Relaxed structures from a DFT study of an O vacancy near the interface of amorphous HfO2 on amorphous InGaZn4O7

They can include metastable forms and reference structures, such as a clean host or a free molecule. Learned potentials proposed many of the starting structures, and made any amorphous part.

A periodic cell (Ga22Hf80In22O313Zn88, charge +2), relaxed in HSE06:
525
Lattice="11 11 0 -11 11 0 0 0 26.5684" pbc="T T T"
O 4.382 8.613 0.115
O -6.583 8.652 0.068
O -0.043 7.127 0.528
O 2.97 6.462 0.591
O 2.959 17.509 0.642
O -0.048 18.134 0.564
In 1.495 2.56 0.845
O -1.269 9.505 0.847
O -4.193 8.987 0.863
O 6.758 8.973 0.922
In 1.461 13.525 0.852
O -1.285 20.523 0.899
Zn 0.184 10.791 1.026
Zn -3.644 7.113 1.091
Zn -3.658 18.116 1.123
Zn 0.129 21.841 1.055
O -4.824 5.568 1.32
O -9.097 10.039 1.264
O -4.827 16.556 1.308
Zn -8.127 8.416 1.355
Zn 2.855 8.375 1.395
Zn -5.085 12.823 1.422
Zn 5.899 12.797 1.419
O 1.3 4.511 1.462
O 1.857 9.963 1.53
In -2.991 10.529 1.541
O -5.807 11.002 1.477
O 5.145 10.988 1.521
O 1.314 15.495 1.464
In 7.969 10.512 1.582
Zn 4.412 6.022 1.942
Zn 4.412 17.026 1.939
O -0.13 1.615 2.021
O -0.132 12.592 1.996
Zn -7.66 11.1 2.104
Zn -0.819 7.924 2.175
Zn 3.308 11.074 2.189
Zn -0.83 18.928 2.201
O -3.174 12.448 2.255
O 7.811 12.441 2.288
Zn -5.431 9.192 2.44
Zn 5.528 9.168 2.511
O -8.371 12.886 2.461
O 2.617 12.881 2.479
O 5.359 14.261 2.54
O -5.604 14.243 2.598
O -2.123 4.124 2.699
Zn -4.102 4.372 2.71
Ga -1.693 13.373 2.748
O -2.106 15.132 2.683
Zn -4.087 15.382 2.701
Ga -1.704 2.367 2.773
O -2.564 7.246 2.772
O 4.225 7.817 2.834
O -6.748 7.862 2.787
O -2.569 18.253 2.796
Zn 1.47 5.186 3.222
Zn 1.481 16.194 3.22
O -3.938 9.969 3.548
O 3.453 5.442 3.607
O 7.048 9.961 3.58
O 3.461 16.482 3.621
Zn 0.986 1.864 3.719
O 0.104 6.507 3.663
Zn 0.983 12.859 3.723
In -7.266 14.226 3.742
In 3.731 14.234 3.734
O 0.114 17.508 3.674
O -0.741 9.166 3.918
O -0.709 20.173 3.928
O -7.028 10.582 3.961
O 3.987 10.571 4.029
In -1.968 5.705 4.129
In -1.963 16.703 4.131
O 1.726 3.543 4.435
Zn -2.794 8.654 4.392
Zn 8.214 8.67 4.433
Zn -5.229 11.22 4.385
Zn 5.779 11.236 4.402
O 1.733 14.55 4.434
O -1.043 1.878 4.504
Ga 3.651 7.09 4.544
O -1.036 12.879 4.48
Ga 3.707 18.159 4.48
O -3.929 4.889 4.625
O 2.189 8.341 4.603
O -3.918 15.877 4.623
O 2.213 19.354 4.606
Zn -0.864 10.94 4.714
Zn 10.143 10.943 4.731
Ga 0.397 7.946 4.783
Ga 0.421 18.941 4.792
O -6.002 13.075 5.043
O 5.014 13.097 5.034
O -9.713 11.324 5.097
O 1.276 11.308 5.1
Ga 2.728 10.028 5.181
Ga -8.251 10.056 5.167
Zn -4.653 14.368 5.495
Zn 6.36 14.383 5.518
O -2.732 7.194 5.672
O -5.941 7.429 5.671
O 5.049 7.409 5.68
O -2.737 18.188 5.677
Zn 1.028 4.676 5.931
O -0.975 4.959 5.869
Zn 1.007 15.651 5.936
O -0.986 15.942 5.864
Zn -1.444 3.059 6.102
Zn -4.489 6.161 6.085
O 8.896 10.426 6.116
O -2.081 10.453 6.13
Zn -1.452 14.044 6.089
Zn -4.492 17.149 6.072
O 2.334 6.058 6.338
O -4.976 10.864 6.37
O 6.005 10.866 6.389
O 2.261 17.02 6.432
O 0.065 7.931 6.582
O 0.048 18.926 6.579
Ga 1.186 1.351 6.662
Ga 1.189 12.328 6.666
O -3.242 13.428 6.745
O 7.761 13.429 6.749
Zn -5.639 9.005 6.769
Zn 5.352 8.995 6.755
Zn -6.339 12.297 6.775
Zn 4.667 12.325 6.772
O 0.442 2.985 6.936
O 3.294 9.512 6.892
O -7.645 9.601 6.87
Ga 7.681 11.518 6.946
O 0.432 13.953 6.937
O -5.637 15.527 6.902
O 5.364 15.54 6.917
Ga -3.316 11.52 6.953
In -1.544 6.561 7.332
In -1.55 17.55 7.323
Zn -0.834 9.558 7.365
O 2.857 12.136 7.425
O -8.156 12.171 7.438
Zn -0.83 20.559 7.362
Zn 3.695 5.281 7.501
Zn 3.684 16.27 7.503
Zn 1.965 7.613 7.582
O 0.136 0.268 7.722
O 0.182 11.23 7.749
Zn 1.879 18.533 7.655
O -3.359 5.528 8.026
O -3.358 16.513 8.009
O -4.659 8.344 8.373
O 6.342 8.341 8.357
In -4.412 14.651 8.422
In 6.586 14.668 8.443
Ga -8.34 10.447 8.464
Ga 2.655 10.44 8.475
O -5.751 13.02 8.505
O 5.249 13.032 8.515
Zn 0.636 3.889 8.732
Zn 0.646 14.88 8.725
O -0.315 16.573 8.743
O -0.314 5.587 8.762
O -1.609 8.383 8.76
O -3.295 11.258 8.761
O 7.702 11.259 8.752
O -1.603 19.385 8.757
O 1.475 20.053 8.841
O 2.601 4.135 8.925
O 3.514 6.874 8.878
O 1.503 9.031 8.894
O 2.609 15.12 8.943
O 3.494 17.878 8.902
Zn -7.684 13.341 9.209
Zn 3.328 13.334 9.225
Ga 0.245 0.912 9.45
Zn -6.373 8.348 9.467
Zn 4.631 8.354 9.456
Ga 0.259 11.902 9.467
In -4.254 6.454 9.645
O -6.814 10.242 9.607
O 4.203 10.249 9.591
Zn -5.266 11.525 9.613
Zn 5.758 11.519 9.596
In -4.271 17.448 9.604
O -0.322 2.58 9.816
In -3.3 9.338 9.808
In 7.711 9.338 9.786
O -8.963 11.739 9.845
O -0.298 13.573 9.823
O 2.058 11.748 9.854
O -5.645 15.888 10.051
O 5.364 15.888 10.069
In -0.067 8.905 10.288
In -0.06 19.939 10.293
O -0.856 10.842 10.408
O 10.116 10.87 10.402
Zn -2.761 12.339 10.448
Zn 8.265 12.351 10.448
O -3.635 14.112 10.411
O 7.373 14.114 10.424
In 3.307 5.497 10.464
Ga -0.727 5.908 10.495
In 3.32 16.491 10.468
Ga -0.733 16.915 10.471
O -2.572 6.106 10.921
O -4.969 7.973 10.872
O 6.072 7.976 10.854
O -2.581 17.109 10.89
O -6.935 13.068 11.044
O -4.11 10.966 11.092
O 6.918 10.978 11.092
O 4.067 13.081 11.073
O 0.498 18.124 11.09
O 0.48 7.125 11.164
Zn -5.44 14.329 11.353
Zn 5.574 14.328 11.372
O -2.087 8.856 11.499
In -7.68 10.966 11.529
In 3.328 10.972 11.523
O -2.081 19.858 11.482
Zn -2.593 15.259 11.639
Zn -2.576 4.249 11.664
O -0.581 4.541 11.742
O -0.594 15.555 11.734
Zn -0.255 2.615 11.769
Zn -0.256 13.617 11.774
O -9.41 9.78 11.937
O 1.621 9.805 12.003
O 2.296 4.601 12.087
O 3.705 6.9 12.092
O 2.29 15.597 12.083
O 3.699 17.871 12.139
Zn 2.045 7.948 12.24
Zn 9.386 10.607 12.243
Zn 2.036 18.929 12.191
Zn -1.55 10.594 12.25
O -1.925 12.574 12.3
O 9.071 12.592 12.345
Zn -8.259 13.684 12.39
Zn 2.718 13.665 12.392
Ga 5.157 7.952 12.526
O 4.716 9.736 12.549
Zn -2.722 18.378 12.517
Zn -2.655 7.373 12.588
Ga -5.84 7.936 12.582
O -6.299 9.727 12.609
O 1.017 1.815 12.947
Zn -4.619 10.752 12.941
Zn 6.355 10.795 12.931
O 1.001 12.841 12.989
Zn 0.488 5.484 13.129
Zn 0.611 16.401 13.057
O -5.884 14.962 13.175
O 5.147 14.996 13.193
O -4.449 7.024 13.427
O 6.499 6.993 13.416
O -7.322 11.928 13.458
O 3.711 11.916 13.482
O -2.821 4.089 13.595
Zn 3.458 5.133 13.615
O -2.837 15.088 13.569
Zn 3.496 16.131 13.61
Zn -9.976 10.817 13.672
Zn 1.052 10.843 13.733
O -4.458 12.587 13.785
O 6.532 12.606 13.811
O 1.333 18.101 13.797
O -1.395 6.624 13.926
O 1.474 7.086 13.877
O -0.777 9.921 13.885
Ga -2.734 13.247 13.87
Ga 8.263 13.266 13.923
O -0.844 20.959 13.887
Zn -4.497 5.092 13.954
Zn -4.547 16.029 13.983
O -1.617 17.738 14.006
O -3.827 9.558 14.29
O 7.138 9.596 14.293
O 2.927 3.208 14.44
Zn -0.191 8.086 14.419
O 2.936 14.203 14.387
Zn -0.285 19.111 14.36
Zn -6.942 10.23 14.611
Zn 4.017 10.264 14.572
Hf -6.215 13.191 14.641
O -0.106 4.234 14.672
O -6.5 8.185 14.749
Hf 4.785 13.258 14.656
O -0.094 15.302 14.652
O 4.529 8.313 14.759
Hf 1.09 2.64 14.925
O -8.839 9.686 14.881
O 2.153 9.691 14.993
Hf 1.113 13.701 14.977
O -1.666 12.498 15.172
O 9.276 12.515 15.271
Hf -1.739 5.223 15.414
Hf 6.523 7.808 15.413
Hf -2.232 10.257 15.372
Hf 8.708 10.355 15.387
Hf -1.761 16.243 15.353
O 3.089 16.743 15.435
Hf 2.544 18.695 15.439
O 3.289 5.773 15.474
Hf -4.492 7.849 15.518
O -3.741 5.891 15.617
Hf 2.632 7.709 15.557
O -10.042 11.814 15.563
O 0.989 11.874 15.616
O -3.897 16.83 15.678
O -6.21 11.654 15.999
O 4.735 11.717 16.044
O -2.504 8.299 16.11
O -5.926 14.677 16.071
O 5.095 14.734 16.085
O 0.685 7.825 16.249
O -2.797 14.691 16.2
O 0.615 18.935 16.198
O -2.861 3.721 16.283
O 8.291 8.44 16.252
O -3.425 11.416 16.534
O 7.447 11.47 16.549
O -0.711 9.925 16.601
O -0.778 20.956 16.583
O 1.739 3.271 16.773
Hf -9.709 10.261 16.849
O 1.816 14.335 16.797
Hf 1.305 10.321 16.931
Hf 3.351 4.482 17.049
O -5.649 6.57 16.996
O -5.107 9.093 17.013
O 5.448 7.433 17.074
Hf 3.361 15.646 17.131
O -1.243 17.066 17.119
O -1.23 5.969 17.219
O -8.121 8.781 17.188
Hf -2.215 12.999 17.194
O 2.866 8.848 17.334
Hf -4.452 4.794 17.359
Hf 8.716 13.046 17.369
Hf -4.359 15.505 17.411
Hf -0.879 7.986 17.513
Hf -0.951 19.07 17.496
Hf -5.124 11.068 17.653
Hf 5.803 11.427 17.712
O -9.002 11.672 18.03
O -0.758 14.513 18.036
O 2.001 11.757 18.093
O -0.763 0.968 18.241
O -0.797 3.413 18.158
O 2.978 6.167 18.178
Hf -6.539 7.951 18.17
O -0.782 12.015 18.26
O -3.742 13.774 18.3
O 2.951 17.252 18.296
Hf 0.948 2.258 18.473
Hf 4.205 7.854 18.482
Hf 0.926 13.342 18.505
O -6.122 15.319 18.471
O 4.879 15.295 18.507
O 7.541 14.281 18.612
O 0.279 9.466 18.7
O 4.996 9.931 18.745
O -3.355 16.662 18.678
O 0.281 20.446 18.663
O -3.439 5.97 18.757
O -2.262 8.694 18.884
O 8.713 8.793 18.942
O -6.261 9.896 18.944
O 7.65 11.706 18.925
O -3.459 11.295 18.998
O 2.361 3.773 19.127
Hf -1.794 4.852 19.239
O -5.904 12.493 19.19
O 5.113 12.624 19.154
O 2.32 14.844 19.195
Hf -1.476 16.094 19.167
O 0.284 17.92 19.321
O 0.519 7.032 19.371
Hf -1.591 10.587 19.564
Hf 9.425 10.681 19.617
O -5.42 7.453 19.822
O 5.705 7.48 19.895
Hf 1.843 5.644 20.02
Hf -6.794 14.212 20.078
Hf 4.173 14.322 20.123
Hf 1.823 16.723 20.067
Hf -3.362 7.678 20.212
Hf -3.754 12.961 20.34
O -2.325 14.615 20.349
O 2.962 7.572 20.419
Hf 7.686 7.825 20.378
Hf 1.109 8.754 20.377
Hf 1.058 19.793 20.369
O 0.783 1.951 20.477
O 2.477 10.293 20.476
Hf -6.62 10.97 20.546
Hf 4.395 10.972 20.454
O 0.684 13.017 20.513
Hf 7.281 13.104 20.539
O -0.046 4.676 20.592
O -8.582 10.311 20.587
O 2.733 18.595 20.608
O -0.054 15.705 20.701
O -2.363 3.74 20.835
O -1.97 6.421 20.792
O -1.961 12.121 20.836
O 9.113 12.261 20.881
O -2.031 17.443 20.888
O -0.061 10.352 21.056
O 3.401 12.637 21.129
O -5.081 14.426 21.07
O 5.882 14.532 21.115
O -0.106 21.373 21.083
O 3.526 4.933 21.171
O -7.6 12.66 21.227
O 3.546 16.046 21.171
O -2.608 9.518 21.269
O 8.36 9.624 21.296
O 6.182 11.508 21.327
O -4.806 11.503 21.405
Hf -0.704 2.781 21.57
Hf -0.946 13.745 21.55
Hf -6.324 7.42 21.665
Hf 4.747 7.437 21.719
O 4.727 9.507 21.833
Hf 1.626 11.688 21.802
O -6.265 9.466 21.897
Hf -9.341 11.691 21.905
O -4.272 7.971 22.101
O -0.062 8 22.069
O -0.054 19.035 22.07
O 1.4 5.984 22.216
O 6.736 8.078 22.219
O 1.387 16.981 22.31
Hf -0.824 5.919 22.384
Hf -0.776 16.918 22.439
O 5.795 5.928 22.618
O -3.154 13.553 22.62
O -5.344 5.93 22.673
Hf -4.345 10.014 22.672
O 7.516 13.391 22.748
Hf -1.103 9.882 22.821
Hf 6.554 10.132 22.779
O -0.123 1.191 22.933
O 1.634 3.235 22.867
O 1.698 9.7 22.946
Hf 9.886 9.918 22.897
O -0.1 12.173 22.92
Hf -4.465 15.091 22.942
O 1.789 14.307 22.994
Hf 6.536 15.138 23.003
Hf 2.88 4.654 23.098
O -9.344 9.774 23.064
Hf 2.981 15.755 23.144
O -0.715 4.003 23.192
O -0.676 14.967 23.16
O -2.756 5.562 23.327
O 3.539 7.322 23.32
O -2.698 16.524 23.426
O 3.528 18.309 23.357
Hf 1.491 7.699 23.491
O -2.696 10.922 23.518
Hf 1.514 18.754 23.476
O 8.276 10.918 23.599
O -6.413 14.53 23.588
O 2.404 11.997 23.729
O 4.627 14.531 23.655
O -2.197 8.332 23.793
O -8.64 12.032 23.847
O -2.151 19.319 23.81
Hf -3.894 7.113 24.09
Hf -3.861 18.109 24.119
O 5.709 11.552 24.209
O -5.257 11.657 24.224
O -4.924 8.929 24.448
Hf 0.536 2.469 24.52
O -0.092 6.716 24.452
O 6.01 8.887 24.51
Hf 0.57 13.487 24.474
O -0.046 17.75 24.48
Hf -3.234 12.53 24.615
O -0.166 9.633 24.678
Hf 7.708 12.556 24.689
O 2.399 5.741 24.773
Hf -6.909 12.924 24.85
Hf 4.058 12.909 24.84
O -0.207 20.713 24.77
Zn -1.826 4.187 24.911
Hf 1.865 10.446 24.949
O -3.823 14.595 24.917
Zn -1.84 15.155 24.853
O 2.464 16.684 24.875
O 7.261 14.685 24.983
O -1.468 2.111 25.054
Hf -9.127 10.453 25.097
O -1.442 13.136 25.05
O 5.604 6.133 25.229
O -5.396 6.149 25.256
O 2.156 8.433 25.275
O 2.132 19.416 25.301
Hf 3.916 7.181 25.427
Hf -7.093 7.177 25.453
O 2.404 2.987 25.56
Hf -1.159 8.113 25.632
O 2.423 13.88 25.619
O -0.012 4.113 25.745
O 0.016 15.118 25.72
Hf -1.136 19.128 25.664
O 3.659 11.047 25.751
O -7.293 11.078 25.759
O -2.798 6.981 25.884
O -2.8 18.033 25.922
Hf -5.404 10.219 26.023
O 0.824 11.874 26.004
O 0.818 0.949 26.06
Hf 5.539 10.185 26.081
Zn -5.072 15.431 26.244
O -3.672 11.396 26.27
O 7.259 11.382 26.32
O 5.222 13.586 26.301
Zn 5.945 15.432 26.272
Hf 1.098 5.658 26.387
O -5.88 13.645 26.374
Hf 1.092 16.663 26.407
